Relaxed structures: Fm-3m Rb2SnCl6(110) on Pm-3m SrTiO3(110)

1 cell of Rb2SnCl6(110) on 3 of SrTiO3(110), with [1-10] along [1-11]; the film is strained by −4.6% and −4.6% in the plane and +4.5% along its normal. The learned potential PET-MAD placed the film on the substrate, for up to three pairs of terminations. DFT then relaxed up to 6 Å on each side of the interface, with the rest of the substrate held and the rest of the film rigid, and the same atoms of each slab alone.

The interface (36 Cl, 63 O, 12 Rb, 6 Sn, 21 Sr and 21 Ti atoms), relaxed in r2SCAN+rVV10:
159
Lattice="3.902 5.5182 0 -7.804 5.5182 0 0 0 56" pbc="T T F"
O -5.85 4.438 6.844
O -1.948 4.438 6.844
O 1.954 4.438 6.844
O 0.002 2.602 7.75
O -3.9 8.12 7.75
O 0.002 8.12 7.75
Sr 0.002 0.075 7.926
Ti -1.95 3.034 7.873
Ti 1.952 3.034 7.873
Sr -3.901 5.593 7.926
Sr 0.001 5.593 7.926
Ti -1.95 8.552 7.873
O -5.852 6.721 9.163
O -1.95 6.721 9.163
O 1.952 6.721 9.163
O -1.952 3.964 9.423
O 1.951 3.964 9.423
O -1.952 9.482 9.423
Ti -5.851 5.583 10.65
Ti -1.949 5.583 10.65
Ti 1.953 5.583 10.65
Sr -3.901 2.793 10.696
Sr 0.001 2.793 10.696
O -3.902 5.501 10.658
O 0 5.502 10.658
Sr -3.901 8.312 10.696
O -3.902 11.02 10.658
O -1.951 1.38 12.043
O -5.853 4.139 12.043
O -1.951 4.139 12.043
O 1.951 4.139 12.043
O -5.853 6.898 12.043
O -1.951 6.898 12.043
Sr 0 0 13.422
O -3.902 2.759 13.422
Ti -1.951 2.759 13.422
O 0 2.759 13.422
Ti 1.951 2.759 13.422
Sr -3.902 5.518 13.422
Sr 0 5.518 13.422
O -3.902 8.277 13.422
Ti -1.951 8.277 13.422
O -1.951 1.38 14.802
O -5.853 4.139 14.802
O -1.951 4.139 14.802
O 1.951 4.139 14.802
O -5.853 6.898 14.802
O -1.951 6.898 14.802
O 0 0 16.181
Sr -3.902 2.759 16.181
Sr 0 2.759 16.181
Ti -5.853 5.518 16.181
O -3.902 5.518 16.181
Ti -1.951 5.518 16.181
O 0 5.518 16.181
Ti 1.951 5.518 16.181
Sr -3.902 8.277 16.181
O -1.951 1.38 17.561
O -5.853 4.139 17.561
O -1.951 4.139 17.561
O 1.951 4.139 17.561
O -5.853 6.898 17.561
O -1.951 6.898 17.561
Sr 0 0 18.941
O -3.902 2.759 18.941
Ti -1.951 2.759 18.941
O 0 2.759 18.941
Ti 1.951 2.759 18.941
Sr -3.902 5.518 18.941
Sr 0 5.518 18.941
O -3.902 8.277 18.941
Ti -1.951 8.277 18.941
O -5.847 4.158 20.247
O 1.939 4.149 20.277
O -1.946 4.155 20.259
O -1.934 1.399 20.372
O -5.85 6.909 20.382
O -1.975 6.923 20.385
Sr 0.014 2.745 21.619
Sr -3.907 2.777 21.674
O -3.894 5.43 21.733
Ti -5.859 5.526 21.735
O 0.002 5.524 21.67
Ti -1.957 5.564 21.711
Ti 1.937 5.555 21.692
Sr -3.925 8.261 21.687
O -3.917 10.969 21.708
O -1.836 3.925 22.892
O 1.868 3.938 22.944
O -1.991 9.406 22.88
O -5.848 6.652 23.221
O -1.962 6.666 23.235
O 1.949 6.678 23.216
Ti -1.91 2.942 24.401
Sr 3.842 5.475 24.416
Sr -0.004 5.614 24.405
Ti 1.899 2.944 24.462
Sr -3.862 5.535 24.509
O -3.952 8.134 24.521
O 0.036 8.212 24.458
Ti -1.97 8.508 24.486
O 0.009 2.422 24.635
O -5.907 4.442 25.434
O -1.79 4.29 25.512
O 1.836 4.3 25.586
Cl -1.857 7.098 26.771
Cl -3.845 4.668 27.597
Rb -0.63 4.133 28.065
Cl 1.036 7.091 28.52
Sn -1.025 8.399 28.769
Cl -3.129 9.638 28.825
Rb -5.095 7.021 29.232
Cl -1.952 6.639 30.169
Cl -0.233 1.49 30.819
Cl -4.214 4.003 30.83
Cl 1.69 4.295 30.813
Cl -5.057 7.013 32.548
Sn 0.727 2.887 32.57
Cl -1.247 4.261 32.637
Rb 0.697 7 32.601
Rb -3.102 9.726 32.59
Cl -0.211 1.48 34.326
Cl 1.738 4.241 34.325
Cl -4.113 4.237 34.513
Cl -2.162 7.001 34.513
Rb -1.151 4.214 36.272
Rb -5.127 7.029 36.271
Cl 0.788 6.975 36.269
Sn -1.187 8.379 36.271
Cl -3.16 9.784 36.267
Cl -4.115 4.241 38.027
Cl -2.162 6.999 38.028
Cl -0.211 1.483 38.215
Cl 1.74 4.237 38.215
Sn 0.764 2.861 39.973
Cl -1.209 4.266 39.969
Cl -5.065 6.975 39.971
Rb 0.727 7.029 39.973
Rb -3.102 9.732 39.974
Cl -0.211 1.48 41.73
Cl 1.738 4.241 41.729
Cl -4.113 4.237 41.917
Cl -2.162 7.001 41.917
Rb -1.119 4.193 43.696
Rb -5.158 7.049 43.695
Cl 0.796 6.974 43.682
Sn -1.188 8.379 43.666
Cl -3.172 9.785 43.678
Cl -4.115 4.242 45.428
Cl -2.163 6.999 45.429
Cl -0.189 1.508 45.684
Cl 1.722 4.206 45.678
Rb 0.802 6.973 47.251
Rb -3.175 9.787 47.268
Cl -1.239 4.277 47.449
Sn 0.764 2.86 47.525
Cl -5.036 6.961 47.463
Cl -0.242 1.442 49.172
Cl 1.766 4.293 49.165

The strained slab of Fm-3m Rb2SnCl6(110) alone (36 Cl, 12 Rb and 6 Sn atoms), relaxed in r2SCAN+rVV10:
54
Lattice="3.902 5.5182 0 -7.804 5.5182 0 0 0 35.84" pbc="T T F"
Cl -4.105 4.303 6.875
Cl -2.214 6.971 6.873
Sn -1.205 8.392 8.515
Cl 0.799 6.976 8.578
Cl -3.204 9.809 8.59
Rb -1.241 4.283 8.772
Rb -5.069 6.989 8.793
Cl -4.147 4.221 10.359
Cl -2.156 7.041 10.359
Cl -0.229 1.495 10.61
Cl 1.721 4.255 10.61
Rb 0.679 7.064 12.338
Rb -3.084 9.724 12.345
Sn 0.747 2.874 12.374
Cl -1.236 4.279 12.361
Cl -5.072 6.989 12.36
Cl -0.227 1.495 14.121
Cl 1.722 4.255 14.121
Cl -4.13 4.251 14.309
Cl -2.178 7.016 14.309
Rb -1.167 4.229 16.068
Rb -5.143 7.043 16.066
Cl 0.772 6.989 16.065
Sn -1.203 8.393 16.066
Cl -3.177 9.799 16.063
Cl -4.131 4.255 17.822
Cl -2.178 7.013 17.823
Cl -0.227 1.498 18.011
Cl 1.723 4.251 18.011
Sn 0.748 2.875 19.768
Cl -1.226 4.28 19.765
Cl -5.081 6.989 19.767
Rb 0.71 7.043 19.768
Rb -3.118 9.747 19.77
Cl -0.227 1.495 21.525
Cl 1.722 4.255 21.524
Cl -4.13 4.251 21.712
Cl -2.178 7.016 21.712
Rb -1.136 4.207 23.491
Cl 0.779 6.989 23.477
Rb -5.174 7.063 23.491
Sn -1.204 8.393 23.462
Cl -3.189 9.8 23.474
Cl -4.131 4.256 25.224
Cl -2.18 7.014 25.225
Cl -0.205 1.522 25.48
Cl 1.706 4.22 25.473
Rb 0.786 6.987 27.047
Rb -3.192 9.802 27.064
Cl -1.255 4.291 27.244
Sn 0.747 2.875 27.321
Cl -5.052 6.975 27.259
Cl -0.259 1.456 28.967
Cl 1.75 4.307 28.96
